Relaxed point defects in Sc2Mg2O5 (Pbam)

Each is one defect in a periodic cell, named by the atoms that it adds and removes. Nearby atoms may have rearranged, and its site needn't be the most stable one. Unless it was free, the lattice is the bulk crystal's, which may come from another functional.

One interstitial H atom (HMg24O60Sc24, charge +1), loosely relaxed in r2SCAN:
109
Lattice="0 0 8.8449 9.9765 0 0 0 12.7417 0" pbc="T T T"
Sc 9.902 0.163 0.015
O 6.276 0.776 0.012
Sc 2.474 1.798 0.005
O 9.008 1.93 0.009
Mg 5.178 2.83 0.01
Mg 0.211 3.588 0.012
O 4.052 4.489 0.013
Sc 7.439 4.568 0.012
O 1.263 5.572 0.014
Sc 4.982 6.362 0.014
O 8.703 7.127 0.016
Sc 2.54 8.163 0.008
O 5.917 8.238 0.012
Mg 9.685 9.009 0.045
Mg 4.82 9.906 0.008
Sc 7.551 10.935 0.014
O 3.7 12.001 0
Sc 5.001 0.005 1.482
O 1.438 0.464 1.451
Mg 7.679 1.516 1.506
O 3.996 1.854 1.488
O 1.602 3.094 1.485
O 6.582 3.255 1.49
O 8.978 4.504 1.49
Mg 2.721 4.863 1.488
O 6.435 5.864 1.486
Sc 0.002 6.342 1.499
O 3.525 6.885 1.485
Mg 7.233 7.852 1.498
O 0.986 8.218 1.481
O 3.369 9.51 1.468
O 8.365 9.606 1.496
O 5.988 10.887 1.477
Mg 2.305 11.268 1.493
O 8.536 12.236 1.47
O 0.942 10.841 2.928
O 6.28 0.749 2.955
Sc 2.452 1.779 2.958
O 9.059 1.852 2.952
Mg 5.168 2.837 2.96
Mg 0.186 3.537 2.961
O 4.052 4.499 2.961
Sc 7.432 4.587 2.961
O 1.273 5.59 2.963
Sc 4.977 6.371 2.96
O 8.696 7.121 2.962
Sc 2.533 8.174 2.962
O 5.904 8.253 2.962
Mg 9.778 9.169 2.964
Mg 4.795 9.925 2.955
Sc 7.517 10.934 2.962
O 3.711 11.994 2.951
Sc 9.974 12.723 2.956
Sc 4.996 0.005 4.426
O 1.449 0.471 4.44
Mg 7.711 1.502 4.427
O 3.994 1.856 4.428
O 1.603 3.098 4.43
O 6.59 3.248 4.43
O 8.978 4.504 4.433
Mg 2.715 4.867 4.432
O 6.433 5.866 4.435
Sc 9.974 6.356 4.434
O 3.526 6.886 4.435
Mg 7.243 7.86 4.432
O 0.992 8.227 4.436
O 3.379 9.507 4.435
O 8.371 9.614 4.435
O 5.988 10.885 4.433
Mg 2.254 11.231 4.44
O 8.539 12.221 4.435
Sc 9.966 0.032 5.906
O 6.285 0.763 5.9
Sc 2.457 1.801 5.904
O 9.053 1.873 5.912
Mg 5.172 2.836 5.9
Mg 0.193 3.558 5.906
O 4.051 4.496 5.905
Sc 7.432 4.58 5.905
O 1.268 5.581 5.907
Sc 4.981 6.369 5.909
O 8.706 7.136 5.909
Sc 2.538 8.179 5.912
O 5.917 8.246 5.909
Mg 9.757 9.12 5.899
Mg 4.817 9.913 5.901
Sc 7.534 10.936 5.906
O 3.728 12.001 5.906
O 0.921 10.834 6.026
Mg 2.445 11.342 7.337
Sc 5.042 0.023 7.378
O 1.446 0.498 7.397
Mg 7.683 1.525 7.362
O 4.002 1.856 7.374
O 1.605 3.109 7.381
O 6.583 3.255 7.375
O 8.977 4.507 7.38
Mg 2.723 4.867 7.381
O 6.436 5.863 7.385
Sc 0.005 6.344 7.376
O 3.528 6.883 7.383
Mg 7.24 7.851 7.379
O 0.989 8.208 7.392
O 3.392 9.509 7.384
O 8.38 9.608 7.387
O 5.998 10.889 7.384
O 8.539 12.245 7.39
H 0.641 10.709 7.726
O 0.833 10.786 8.706

One interstitial H atom (HMg24O60Sc24, charge -1), loosely relaxed in r2SCAN:
109
Lattice="0 0 8.8449 9.9765 0 0 0 12.7417 0" pbc="T T T"
O 6.232 0.715 0
H 0.607 1.718 0
Sc 2.378 1.754 0
O 8.535 2.38 0
Mg 5.113 2.79 0
Mg 0.253 3.535 0
Sc 7.56 4.194 -0.001
O 4.041 4.468 0
O 1.267 5.587 0
Sc 5.082 6.284 0
O 8.757 7.225 0.001
Sc 2.586 8.115 0.001
O 5.938 8.209 0
Mg 9.799 9.171 0
Mg 4.834 9.883 0
O 0.968 10.863 0.001
Sc 7.551 10.989 0.001
O 3.714 11.941 0
Sc 0.116 12.694 0
O 8.566 12.292 1.432
Mg 7.642 1.486 1.51
O 3.984 1.828 1.497
O 1.63 3.157 1.546
O 9.005 4.544 1.544
Mg 2.735 4.884 1.486
O 6.457 5.847 1.51
Sc 9.973 6.382 1.473
O 3.567 6.851 1.465
Mg 7.275 7.866 1.473
O 1.021 8.231 1.467
O 3.412 9.456 1.471
O 8.388 9.658 1.476
O 6.002 10.871 1.465
Mg 2.302 11.194 1.499
Sc 4.968 12.714 1.475
O 1.536 0.414 1.575
O 6.498 3.218 1.553
Sc 2.436 1.809 2.943
O 9.058 1.858 2.934
Sc 7.417 4.569 2.94
Sc 5.007 6.376 2.944
Sc 2.538 8.125 2.948
O 5.938 8.255 2.947
Sc 7.528 10.967 2.95
O 6.296 0.675 2.951
Mg 5.136 2.828 2.969
Mg 0.176 3.55 2.959
O 4.058 4.505 2.964
O 1.308 5.68 2.956
O 8.723 7.189 2.95
Mg 9.783 9.175 2.951
Mg 4.803 9.909 2.951
O 0.934 10.832 2.954
O 3.749 11.895 2.961
Sc 0.03 12.723 2.951
O 1.462 0.495 4.423
Mg 7.724 1.481 4.423
O 4 1.834 4.422
O 1.594 3.14 4.422
O 6.583 3.221 4.422
O 8.98 4.522 4.423
Mg 2.721 4.896 4.423
O 6.456 5.864 4.423
Sc 9.976 6.38 4.423
O 3.555 6.878 4.423
Mg 7.265 7.884 4.423
O 1.002 8.231 4.423
O 3.39 9.458 4.423
O 8.374 9.638 4.423
O 6 10.861 4.423
Mg 2.28 11.207 4.423
O 8.542 12.233 4.422
Sc 4.995 12.711 4.423
O 6.297 0.674 5.894
Sc 2.437 1.808 5.901
O 9.058 1.858 5.911
Mg 5.135 2.828 5.876
Mg 0.177 3.55 5.886
O 4.058 4.506 5.881
Sc 7.416 4.569 5.904
O 1.308 5.68 5.89
Sc 5.008 6.376 5.902
O 8.723 7.189 5.895
Sc 2.538 8.126 5.899
O 5.938 8.254 5.899
Mg 9.783 9.175 5.895
Mg 4.804 9.909 5.895
O 0.934 10.833 5.891
Sc 7.528 10.969 5.897
O 3.748 11.895 5.884
Sc 0.03 12.722 5.894
O 1.536 0.414 7.271
Mg 7.642 1.486 7.335
O 3.985 1.828 7.348
O 1.63 3.156 7.299
O 6.498 3.217 7.292
O 9.005 4.544 7.3
O 6.457 5.845 7.337
Mg 2.301 11.194 7.347
Mg 2.735 4.884 7.359
Sc 9.973 6.382 7.372
O 3.567 6.851 7.38
Mg 7.275 7.866 7.373
O 1.02 8.23 7.379
O 3.412 9.456 7.375
O 8.388 9.659 7.371
O 6.001 10.871 7.381
O 8.566 12.293 7.414
Sc 4.969 12.714 7.37
